Relaxed structures from a DFT study of Ag at the Σ13 (510)[001] symmetric tilt grain boundary in bcc Mo

They can include metastable forms and reference structures, such as a clean host or a free molecule. Learned potentials proposed many of the starting structures, and made any amorphous part.

A slab (1 Ag and 125 Mo atoms), relaxed in r2SCAN with the first 18 atoms held:
126
Lattice="4.7262 8.0329 0 -4.7262 8.0329 0 0 0 38.15" pbc="T T F"
Mo -0.001 0.581 16.855
Mo -1.576 8.614 16.855
Mo 1.574 8.614 16.855
Mo -0.001 3.778 17.191
Mo -1.576 11.811 17.191
Mo 1.574 11.811 17.191
Mo -3.152 6.834 18.464
Mo -0.001 6.834 18.464
Mo 3.15 6.834 18.464
Mo -3.152 9.975 18.459
Mo -0.001 9.975 18.459
Mo 3.15 9.975 18.459
Mo -0.001 3.777 19.731
Mo -1.576 11.81 19.731
Mo 1.574 11.81 19.731
Mo -0.001 0.579 20.065
Mo -1.576 8.612 20.065
Mo 1.574 8.612 20.065
Mo -1.577 4.217 6.505
Mo 1.574 4.218 6.505
Mo -0.002 12.251 6.505
Mo -1.576 7.396 7.108
Mo 1.574 7.393 7.108
Mo -0.002 15.428 7.108
Mo -0.002 2.526 7.527
Mo -1.577 10.559 7.527
Mo 1.574 10.559 7.527
Mo -3.152 5.577 8.118
Mo -0.002 5.577 8.119
Mo 3.149 5.577 8.119
Mo -3.152 8.632 8.733
Mo -0.002 8.632 8.733
Mo 3.149 8.632 8.733
Mo -1.577 3.689 9.407
Mo 1.574 3.689 9.407
Mo -0.001 11.722 9.407
Mo -1.577 6.793 10.054
Mo 1.574 6.793 10.054
Mo -0.001 14.826 10.054
Mo -0.002 1.839 10.616
Mo -1.577 9.872 10.616
Mo 1.574 9.872 10.616
Mo -0.001 4.946 11.226
Mo -1.577 12.979 11.226
Mo 1.574 12.979 11.225
Mo -3.152 8.028 11.87
Mo -0.001 8.028 11.87
Mo 3.15 8.028 11.87
Mo -1.577 3.087 12.464
Mo 1.574 3.087 12.464
Mo -0.001 11.12 12.464
Mo -1.577 6.18 13.14
Mo 1.574 6.18 13.14
Mo -0.001 14.213 13.14
Mo -0.001 1.227 13.718
Mo -1.577 9.26 13.719
Mo 1.574 9.26 13.719
Mo -0.001 4.349 14.279
Mo -1.577 12.382 14.279
Mo 1.574 12.382 14.279
Mo -3.152 7.411 15.007
Mo -0.001 7.411 15.007
Mo 3.15 7.411 15.007
Mo -3.152 10.495 15.478
Mo -0.001 10.495 15.479
Mo 3.15 10.495 15.478
Mo -1.576 5.631 16.269
Mo 1.574 5.631 16.269
Mo -0.001 13.665 16.268
Mo -1.576 5.63 20.657
Mo 1.574 5.63 20.657
Mo -0.001 13.665 20.654
Mo -3.152 10.499 21.438
Mo -0.001 10.498 21.437
Mo 3.15 10.499 21.438
Mo -3.152 7.413 21.914
Mo -0.001 7.41 21.907
Mo 3.15 7.413 21.914
Mo -0.001 4.35 22.644
Mo -1.576 12.384 22.639
Mo 1.574 12.384 22.639
Mo -0.001 1.228 23.192
Mo -1.577 9.261 23.202
Mo 1.575 9.261 23.202
Mo -1.576 6.186 23.799
Mo 1.574 6.186 23.799
Mo -0.001 14.22 23.791
Mo -1.576 3.098 24.461
Mo 1.574 3.098 24.461
Mo -0.001 11.133 24.46
Mo -3.152 8.032 25.041
Mo -0.001 8.03 25.028
Mo 3.15 8.032 25.041
Mo -0.001 4.955 25.697
Mo -1.577 12.982 25.679
Mo 1.575 12.982 25.679
Mo -0.001 1.863 26.291
Mo -1.574 9.884 26.303
Mo 1.572 9.884 26.303
Mo -1.57 6.797 26.922
Mo 1.567 6.797 26.922
Mo -0.001 14.838 26.915
Mo -1.576 3.709 27.529
Mo 1.574 3.709 27.529
Mo -0.001 11.737 27.535
Mo -0.001 8.636 28.099
Mo -3.154 8.662 28.11
Mo 3.152 8.662 28.11
Mo -3.151 5.547 28.744
Mo 3.148 5.547 28.744
Mo -0.001 5.551 28.802
Mo -0.001 2.468 29.432
Mo -1.565 10.495 29.42
Mo 1.562 10.495 29.42
Mo -1.598 7.463 30.025
Mo 1.595 7.463 30.025
Mo -0.001 15.453 30.05
Mo -1.66 4.352 30.552
Mo 1.657 4.352 30.552
Mo -0.001 12.424 30.605
Mo -3.192 9.268 31.048
Mo 3.189 9.268 31.048
Mo -0.001 9.203 31.058
Mo -3.123 6.095 31.646
Mo 3.12 6.095 31.646
Ag -0.001 6.231 31.998

A slab (1 Ag and 126 Mo atoms), relaxed in r2SCAN with the first 18 atoms held:
127
Lattice="4.7262 8.0329 0 -4.7262 8.0329 0 0 0 38.15" pbc="T T F"
Mo -0.001 0.581 16.855
Mo -1.576 8.614 16.855
Mo 1.574 8.614 16.855
Mo -0.001 3.778 17.191
Mo -1.576 11.811 17.191
Mo 1.574 11.811 17.191
Mo -3.152 6.834 18.464
Mo -0.001 6.834 18.464
Mo 3.15 6.834 18.464
Mo -3.152 9.975 18.459
Mo -0.001 9.975 18.459
Mo 3.15 9.975 18.459
Mo -0.001 3.777 19.731
Mo -1.576 11.81 19.731
Mo 1.574 11.81 19.731
Mo -0.001 0.579 20.065
Mo -1.576 8.612 20.065
Mo 1.574 8.612 20.065
Mo -1.577 4.218 6.505
Mo 1.574 4.22 6.505
Mo -0.001 12.252 6.505
Mo -1.576 7.397 7.108
Mo 1.574 7.394 7.108
Mo -0.002 15.429 7.108
Mo -0.001 2.527 7.527
Mo -1.577 10.56 7.527
Mo 1.574 10.56 7.527
Mo -3.152 5.578 8.118
Mo -0.001 5.578 8.118
Mo 3.15 5.578 8.119
Mo -3.152 8.633 8.733
Mo -0.001 8.633 8.733
Mo 3.15 8.633 8.733
Mo -1.577 3.69 9.407
Mo 1.574 3.69 9.407
Mo -0.001 11.723 9.407
Mo -1.577 6.794 10.054
Mo 1.574 6.794 10.054
Mo -0.001 14.827 10.054
Mo -0.001 1.84 10.616
Mo -1.577 9.873 10.616
Mo 1.574 9.873 10.616
Mo -0.001 4.947 11.226
Mo -1.577 12.98 11.226
Mo 1.574 12.98 11.225
Mo -3.152 8.028 11.87
Mo -0.001 8.028 11.87
Mo 3.15 8.028 11.87
Mo -1.577 3.087 12.463
Mo 1.574 3.087 12.464
Mo -0.001 11.12 12.463
Mo -1.577 6.18 13.14
Mo 1.574 6.18 13.14
Mo -0.001 14.213 13.14
Mo -0.001 1.227 13.719
Mo -1.577 9.26 13.719
Mo 1.574 9.26 13.719
Mo -0.001 4.349 14.279
Mo -1.577 12.382 14.279
Mo 1.574 12.382 14.279
Mo -3.152 7.412 15.007
Mo -0.001 7.412 15.007
Mo 3.15 7.412 15.007
Mo -3.152 10.495 15.478
Mo -0.001 10.495 15.478
Mo 3.15 10.495 15.478
Mo -1.576 5.632 16.269
Mo 1.574 5.632 16.269
Mo -0.001 13.665 16.269
Mo -1.576 5.631 20.656
Mo 1.574 5.631 20.656
Mo -0.001 13.664 20.658
Mo -3.152 10.5 21.437
Mo -0.001 10.499 21.437
Mo 3.15 10.5 21.437
Mo -3.152 7.413 21.91
Mo -0.001 7.412 21.91
Mo 3.15 7.413 21.91
Mo -0.001 4.35 22.641
Mo -1.577 12.383 22.639
Mo 1.574 12.383 22.639
Mo -0.001 1.229 23.201
Mo -1.577 9.262 23.199
Mo 1.575 9.262 23.199
Mo -1.577 6.185 23.795
Mo 1.574 6.186 23.795
Mo -0.001 14.219 23.797
Mo -1.576 3.099 24.466
Mo 1.573 3.099 24.466
Mo -0.001 11.132 24.464
Mo -3.152 8.033 25.037
Mo -0.001 8.031 25.033
Mo 3.149 8.033 25.037
Mo -0.002 4.95 25.683
Mo -1.577 12.983 25.678
Mo 1.574 12.983 25.678
Mo -0.002 1.861 26.307
Mo -1.578 9.892 26.301
Mo 1.574 9.892 26.301
Mo -1.576 6.8 26.911
Mo 1.573 6.8 26.911
Mo -0.002 14.836 26.911
Mo -0.002 11.737 27.543
Mo -1.579 3.706 27.552
Mo 1.575 3.706 27.552
Mo -3.15 8.657 28.11
Mo -0.002 8.652 28.102
Mo 3.146 8.657 28.11
Mo -0.002 5.547 28.749
Mo -3.158 5.556 28.737
Mo 3.154 5.556 28.737
Mo -0.002 2.451 29.434
Mo -1.574 10.492 29.432
Mo 1.571 10.492 29.432
Mo -1.569 7.434 30.024
Mo 1.566 7.434 30.024
Mo -0.002 15.479 30.024
Mo -1.607 4.415 30.635
Mo 1.603 4.415 30.635
Mo -0.002 12.439 30.614
Mo -3.137 9.226 31.075
Mo -0.003 9.225 31.051
Mo 3.133 9.227 31.075
Mo -3.158 6.105 31.655
Mo -0.002 6.065 31.671
Mo 3.154 6.104 31.655
Ag -0.001 3.132 32.541
